Relaxed point defects in ZrW2O8 (P213)

Each is one defect in a periodic cell, named by the atoms that it adds and removes. Nearby atoms may have rearranged, and its site needn't be the most stable one. Unless it was free, the lattice is the bulk crystal's, which may come from another functional.

One interstitial Mg atom (MgO64W16Zr8, charge +2), loosely relaxed in r2SCAN:
89
Lattice="9.2094 9.2094 0 9.2094 0 -9.2094 0 9.2094 -9.2094" pbc="T T T"
O 16.754 16.681 -18.036
O 14.142 15.694 -16.716
O 12.198 13.537 -16.621
Zr 11.397 11.628 -16.226
Zr 16.13 16.041 -16.136
O 10.679 9.767 -15.704
O 15.57 18.057 -15.724
O 13.292 11.001 -15.493
O 8.797 7.333 -15.445
W 10.025 8.409 -14.648
O 10.888 12.238 -14.282
O 15.641 15.517 -14.208
O 13.663 13.614 -13.946
O 6.505 10.867 -13.666
O 9.02 9.322 -13.591
O 15.54 10.933 -13.532
O 11.115 7.589 -13.425
W 14.689 14.586 -12.974
W 10.675 12.445 -12.514
O 9.013 11.908 -12.084
O 18.23 11.979 -12.055
O 15.657 13.327 -12.101
O 10.922 14.163 -12.06
O 10.956 4.921 -12.038
O 13.47 15.557 -12.024
Zr 7.094 11.244 -11.731
O 11.786 11.439 -11.637
Zr 16.228 11.426 -11.592
Zr 11.601 6.915 -11.537
Zr 11.567 16.071 -11.496
O 6.884 6.636 -11.421
O 5.14 10.91 -11.124
O 12.198 8.805 -11.035
O 16.733 9.464 -11.008
O 14.328 11.023 -10.953
O 9.639 7.384 -10.898
O 9.629 16.644 -10.891
O 3.046 8.752 -10.837
O 7.538 9.241 -10.734
W 7.947 7.461 -10.343
W 13.028 10.111 -10.076
W 3.809 10.192 -10.112
O 7.351 2.998 -9.699
O 7.446 11.655 -9.615
O 9.165 13.878 -9.606
O 11.952 6.341 -9.501
O 11.997 15.468 -9.518
O 8.486 5.498 -9.425
O 13.973 9.179 -8.99
O 4.929 9.49 -8.925
Mg 6.865 9.823 -8.867
O 2.77 11.074 -8.903
O 11.991 11.061 -8.906
O 7.365 7.812 -8.566
W 8.113 4.041 -8.457
W 8.321 12.876 -8.51
O 9.661 3.349 -7.864
W 3.179 6.051 -7.784
W 12.418 6.062 -7.794
O 9.603 12.058 -7.555
O 4.898 6.459 -7.502
O 7.361 14.049 -7.508
O 12.075 13.556 -7.308
O 7.139 2.338 -7.182
O 7.173 4.934 -7.198
O 6.88 10.988 -7.168
Zr 11.567 11.541 -6.956
O 11.367 7.014 -6.773
O 2.188 7.136 -6.843
Zr 6.813 6.875 -6.682
O 10.901 9.656 -6.471
O 13.564 11.014 -6.46
W 6.075 1.366 -6.186
O 8.715 7.445 -6.145
O 5.841 8.66 -6.035
W 5.741 10.432 -5.924
W 10.077 8.425 -5.402
O 11.011 12.119 -4.988
O 6.389 6.148 -4.845
O 4.498 4.212 -4.449
O 9.156 9.469 -4.399
O 11.114 7.604 -4.148
W 5.53 5.235 -3.535
W 1.504 3.198 -3.25
O 4.292 6.234 -2.652
O 6.536 3.984 -2.645
O 2.581 2.186 -2.293
O 6.923 6.669 -2.291
W 7.9 7.76 -1.35

One interstitial Mg atom (MgO64W16Zr8), loosely relaxed in r2SCAN:
89
Lattice="9.2094 9.2094 0 9.2094 0 -9.2094 0 9.2094 -9.2094" pbc="T T T"
O 16.619 16.617 -18.126
O 12.069 13.511 -16.581
O 14.101 15.628 -16.638
Zr 11.431 11.546 -16.075
Zr 16.101 16.089 -16.147
O 15.571 18.085 -15.721
O 8.826 7.279 -15.586
O 10.814 9.659 -15.529
O 13.382 11.012 -15.449
W 10.014 8.287 -14.63
O 15.672 15.574 -14.213
O 10.984 12.217 -14.127
O 13.72 13.685 -13.978
O 8.945 9.137 -13.58
O 6.39 10.845 -13.58
O 15.651 10.935 -13.52
O 11.046 7.425 -13.408
W 14.711 14.66 -12.962
W 10.628 12.473 -12.398
O 8.937 11.972 -12.075
O 18.13 12.073 -12.127
O 13.434 15.598 -12.063
O 11.01 4.891 -12.02
O 15.583 13.373 -12.027
O 10.88 14.206 -11.989
Zr 6.944 11.412 -11.673
O 6.85 6.72 -11.557
Zr 16.181 11.474 -11.557
Zr 11.585 6.877 -11.494
Zr 11.552 16.137 -11.497
O 11.689 11.469 -11.446
O 12.163 8.811 -11.053
O 16.73 9.513 -10.98
O 14.27 11.018 -10.961
O 4.998 11.174 -11.002
O 3.07 8.762 -10.867
O 9.619 16.717 -10.878
O 9.686 7.383 -10.801
O 7.394 9.55 -10.838
W 7.923 7.723 -10.618
W 12.993 10.088 -10.069
W 3.732 10.25 -10.074
O 7.444 2.852 -9.663
O 7.391 11.871 -9.594
O 12.081 6.299 -9.513
O 9.146 14.043 -9.456
O 11.961 15.457 -9.538
O 9.477 4.682 -9.41
O 13.962 9.129 -9.02
O 4.906 9.536 -8.931
Mg 6.83 9.955 -8.905
O 7.41 7.952 -8.755
O 11.986 11.001 -8.841
O 2.71 11.059 -8.806
W 8.381 3.791 -8.432
W 8.296 12.969 -8.425
W 3.217 6.019 -7.828
W 12.388 6.017 -7.772
O 7.46 5.123 -7.6
O 4.94 6.45 -7.635
O 9.597 12.097 -7.521
O 9.53 2.832 -7.399
O 12.144 13.516 -7.358
O 7.296 14.077 -7.4
O 6.962 11.083 -7.199
O 6.896 2.456 -7.079
Zr 6.887 6.963 -6.959
Zr 11.52 11.554 -6.933
O 11.346 7.036 -6.808
O 2.25 7.075 -6.832
O 10.856 9.667 -6.466
O 13.431 10.919 -6.339
O 8.739 7.475 -6.234
O 5.967 8.717 -6.168
W 5.965 1.364 -6.097
W 5.85 10.477 -5.933
W 10.054 8.423 -5.417
O 6.422 6.174 -5.097
O 10.992 12.112 -4.963
O 4.473 4.318 -4.617
O 9.118 9.431 -4.385
O 11.091 7.576 -4.177
W 5.516 5.377 -3.746
W 1.438 3.194 -3.231
O 6.49 4.181 -2.776
O 4.299 6.397 -2.845
O 6.949 6.8 -2.496
O 2.397 2.103 -2.235
W 7.869 7.795 -1.404

One interstitial Mg atom (MgO64W16Zr8, charge +1, atomic moments summing to 0.9 μB), loosely relaxed in r2SCAN:
89
Lattice="9.2094 9.2094 0 9.2094 0 -9.2094 0 9.2094 -9.2094" pbc="T T T"
O 16.632 16.63 -18.114
O 14.119 15.61 -16.658
O 12.073 13.507 -16.589
Zr 11.453 11.549 -16.082
Zr 16.105 16.089 -16.142
O 15.543 18.07 -15.706
O 8.82 7.314 -15.566
O 10.861 9.648 -15.574
O 13.401 11.001 -15.445
W 10.026 8.322 -14.639
O 15.667 15.545 -14.21
O 10.993 12.194 -14.139
O 13.689 13.676 -13.963
O 8.979 9.236 -13.626
O 6.397 10.844 -13.573
O 15.622 10.919 -13.508
O 11.032 7.462 -13.393
W 14.691 14.649 -12.961
W 10.635 12.476 -12.412
O 8.936 11.987 -12.088
O 18.124 12.054 -12.136
O 13.431 15.614 -12.066
O 10.978 4.912 -12.034
O 15.567 13.366 -12.02
O 10.896 14.205 -12.013
Zr 6.973 11.419 -11.69
O 6.832 6.723 -11.533
Zr 11.58 6.883 -11.493
Zr 16.173 11.472 -11.542
Zr 11.546 16.136 -11.496
O 11.682 11.478 -11.448
O 12.149 8.812 -11.04
O 16.727 9.512 -10.984
O 14.267 11.015 -10.951
O 4.997 11.164 -11.041
O 9.608 16.697 -10.889
O 9.656 7.387 -10.812
O 3.056 8.792 -10.847
O 7.396 9.552 -10.816
W 7.907 7.714 -10.592
W 12.992 10.081 -10.056
W 3.756 10.259 -10.078
O 7.446 2.834 -9.65
O 7.372 11.868 -9.597
O 12.062 6.306 -9.513
O 9.171 14.012 -9.515
O 11.965 15.481 -9.532
O 9.444 4.686 -9.4
O 13.959 9.121 -9.01
O 4.926 9.559 -8.944
Mg 6.85 9.969 -8.897
O 11.98 10.993 -8.839
O 2.72 11.066 -8.829
O 7.398 8.003 -8.724
W 8.314 12.974 -8.457
W 8.38 3.768 -8.417
W 3.219 6.015 -7.824
W 12.398 6.015 -7.778
O 7.455 5.085 -7.567
O 4.947 6.444 -7.623
O 9.592 12.095 -7.54
O 9.548 2.811 -7.411
O 12.142 13.51 -7.375
O 7.344 14.087 -7.42
O 6.954 11.091 -7.169
O 6.921 2.426 -7.07
Zr 6.895 6.927 -6.95
Zr 11.521 11.55 -6.932
O 2.251 7.05 -6.811
O 11.376 7.034 -6.797
O 10.853 9.667 -6.466
O 8.75 7.445 -6.253
O 13.441 10.933 -6.344
W 5.966 1.355 -6.091
O 5.97 8.697 -6.139
W 5.859 10.452 -5.922
W 10.048 8.417 -5.424
O 6.42 6.185 -5.081
O 10.99 12.128 -4.965
O 4.482 4.32 -4.621
O 9.081 9.418 -4.416
O 11.085 7.596 -4.166
W 5.511 5.377 -3.737
W 1.426 3.209 -3.237
O 4.281 6.389 -2.851
O 6.48 4.172 -2.768
O 6.921 6.797 -2.47
O 2.413 2.147 -2.245
W 7.863 7.794 -1.399
